Relaxed crystal structures

Sc4Si3 (I-43m), relaxed in r2SCAN:
{"group": "I-43m", "cell": {"a": 6.484}, "sites": [["Sc", "8c", 0.2148, 0.2148, 0.2148], ["Si", "6b", 0, 0.5, 0.5]]}

Sc4Si3 (Pnma), relaxed in r2SCAN:
{"group": "Pnma", "cell": {"a": 6.956, "b": 21.502, "c": 7.152}, "sites": [["Sc", "8d", 0.344, 0.1597, 0.002], ["Sc", "8d", 0.0168, 0.0629, 0.179], ["Sc", "8d", 0.6733, 0.0793, 0.8218], ["Sc", "4c", 0.0199, 0.25, 0.1774], ["Sc", "4c", 0.6679, 0.25, 0.8265], ["Si", "8d", 0.223, 0.1575, 0.3713], ["Si", "8d", 0.9686, 0.1614, 0.8859], ["Si", "8d", 0.3427, 0.0253, 0.9698]]}

Sc4Si3 (Pnma), relaxed in r2SCAN:
{"group": "Pnma", "cell": {"a": 15.987, "b": 3.772, "c": 8.867}, "sites": [["Sc", "4c", 0.1518, 0.25, 0.993], ["Sc", "4c", 0.4474, 0.25, 0.7492], ["Sc", "4c", 0.2007, 0.25, 0.38], ["Sc", "4c", 0.3739, 0.25, 0.1621], ["Si", "4c", 0.4715, 0.25, 0.4265], ["Si", "4c", 0.0453, 0.25, 0.4811], ["Si", "4c", 0.2612, 0.25, 0.6746]]}

Sc4Si3 (C2/c), relaxed in r2SCAN:
{"group": "C2/c", "cell": {"a": 53.748, "b": 7.171, "c": 6.955, "beta": 92.82}, "sites": [["Sc", "8f", 0.0243, 0.5785, 0.9268], ["Sc", "8f", 0.0246, 0.9154, 0.5914], ["Sc", "8f", 0.0587, 0.7481, 0.2714], ["Sc", "8f", 0.0909, 0.927, 0.6137], ["Sc", "8f", 0.0973, 0.5709, 0.9581], ["Sc", "8f", 0.1474, 0.9314, 0.9416], ["Sc", "8f", 0.1545, 0.5733, 0.2889], ["Sc", "8f", 0.1863, 0.7556, 0.6295], ["Sc", "8f", 0.2182, 0.5737, 0.3129], ["Sc", "8f", 0.2252, 0.9314, 0.9718], ["Si", "4e", 0, 0.7522, 0.25], ["Si", "8f", 0.0598, 0.3813, 0.1472], ["Si", "8f", 0.0582, 0.8675, 0.8993], ["Si", "8f", 0.1124, 0.7793, 0.2902], ["Si", "8f", 0.1328, 0.7189, 0.6107], ["Si", "8f", 0.1863, 0.1161, 0.7531], ["Si", "8f", 0.1863, 0.6456, 0.0013], ["Si", "8f", 0.2399, 0.7198, 0.6518]]}

Sc4Si3 (P-31m), relaxed in r2SCAN:
{"group": "P-31m", "cell": {"a": 8.11, "c": 11.7}, "sites": [["Sc", "2c", "1/3", "2/3", 0], ["Sc", "2d", "1/3", "2/3", 0.5], ["Sc", "4h", "1/3", "2/3", 0.2503], ["Sc", "6k", 0.2668, 0, 0.1218], ["Sc", "6k", 0.7417, 0, 0.374], ["Si", "6k", 0.6107, 0, 0.1258], ["Si", "6k", 0.3914, 0, 0.3773], ["Si", "1a", 0, 0, 0], ["Si", "2e", 0, 0, 0.2447]]}

Sc4Si3 (P21/c), relaxed in r2SCAN:
{"group": "P2_1/c", "cell": {"a": 10.968, "b": 7.15, "c": 6.956, "beta": 101.25}, "sites": [["Sc", "4e", 0.319, 0.003, 0.4423], ["Sc", "4e", 0.1255, 0.179, 0.0555], ["Sc", "4e", 0.1586, 0.8222, 0.7224], ["Sc", "4e", 0.502, 0.1757, 0.1765], ["Si", "4e", 0.3152, 0.3709, 0.3204], ["Si", "4e", 0.3227, 0.8866, 0.0683], ["Si", "4e", 0.0506, 0.9695, 0.3587]]}

Sc4Si3 (Cmcm), relaxed in r2SCAN:
{"group": "Cmcm", "cell": {"a": 4.087, "b": 9.952, "c": 13.059}, "sites": [["Sc", "4a", 0, 0, 0], ["Sc", "8f", 0, 0.3044, 0.1085], ["Sc", "4c", 0, 0.0406, 0.25], ["Si", "8f", 0, 0.6062, 0.1062], ["Si", "4c", 0, 0.7649, 0.25]]}

Sc4Si3 (P1), relaxed in r2SCAN:
{"group": "P1", "cell": {"a": 6.96, "b": 13.644, "c": 7.157, "alpha": 88.88, "beta": 89.9, "gamma": 91.67}, "sites": [["Sc", "1a", 0.345, 0.25, 0.006], ["Sc", "1a", 0.1885, 0.7547, 0.4925], ["Sc", "1a", 0.6902, 0.7478, 0.9838], ["Sc", "1a", 0.8416, 0.2505, 0.5039], ["Sc", "1a", 0.0255, 0.1079, 0.1956], ["Sc", "1a", 0.5146, 0.9029, 0.6582], ["Sc", "1a", 1.007, 0.6007, 0.8126], ["Sc", "1a", 0.5272, 0.4033, 0.3213], ["Sc", "1a", 1.0205, 0.9011, 0.8043], ["Sc", "1a", 0.5037, 0.1041, 0.3367], ["Sc", "1a", 0.0252, 0.4036, 0.178], ["Sc", "1a", 0.5067, 0.6001, 0.6708], ["Sc", "1a", 0.6727, 0.114, 0.8487], ["Sc", "1a", 0.8677, 0.8832, 0.3055], ["Sc", "1a", 0.3515, 0.6276, 0.1702], ["Sc", "1a", 0.1813, 0.3774, 0.6798], ["Sc", "1a", 0.3718, 0.882, 0.1607], ["Sc", "1a", 0.1611, 0.1247, 0.6765], ["Sc", "1a", 0.6806, 0.3766, 0.8236], ["Sc", "1a", 0.8526, 0.6273, 0.3151], ["Si", "1a", 0.2237, 0.2552, 0.3727], ["Si", "1a", 0.3134, 0.7526, 0.856], ["Si", "1a", 0.811, 0.7534, 0.6204], ["Si", "1a", 0.7215, 0.2508, 0.1386], ["Si", "1a", 0.9698, 0.2507, 0.8964], ["Si", "1a", 0.564, 0.7545, 0.3769], ["Si", "1a", 0.0609, 0.7561, 0.0962], ["Si", "1a", 0.4716, 0.2496, 0.6188], ["Si", "1a", 0.3246, 0.0447, 0.9714], ["Si", "1a", 0.2011, 0.964, 0.4574], ["Si", "1a", 0.678, 0.5403, 0.0268], ["Si", "1a", 0.8554, 0.4628, 0.5291], ["Si", "1a", 0.8206, 0.0381, 0.5382], ["Si", "1a", 0.3553, 0.4632, 0.9678], ["Si", "1a", 0.1776, 0.5421, 0.4646]]}

Sc4Si3 (Pmc21), relaxed in r2SCAN:
{"group": "Pmc2_1", "cell": {"a": 21.506, "b": 7.143, "c": 6.966}, "sites": [["Sc", "2a", 0, 0.7552, 0.345], ["Sc", "4c", 0.0796, 0.5735, 0.6733], ["Sc", "4c", 0.097, 0.931, 0.0176], ["Sc", "4c", 0.2219, 0.5711, 0.9804], ["Sc", "4c", 0.2384, 0.928, 0.3236], ["Sc", "4c", 0.3189, 0.7474, 0.6523], ["Sc", "4c", 0.4104, 0.5737, 0.9759], ["Sc", "4c", 0.4092, 0.9243, 0.327], ["Sc", "2b", 0.5, 0.751, 0.6504], ["Si", "2a", 0, 0.1162, 0.2211], ["Si", "2a", 0, 0.6451, 0.9729], ["Si", "4c", 0.1338, 0.7196, 0.3432], ["Si", "4c", 0.1847, 0.7795, 0.6536], ["Si", "4c", 0.3168, 0.3789, 0.773], ["Si", "4c", 0.3204, 0.8628, 0.0281], ["Si", "2b", 0.5, 0.3712, 0.7723], ["Si", "2b", 0.5, 0.8728, 0.0297]]}
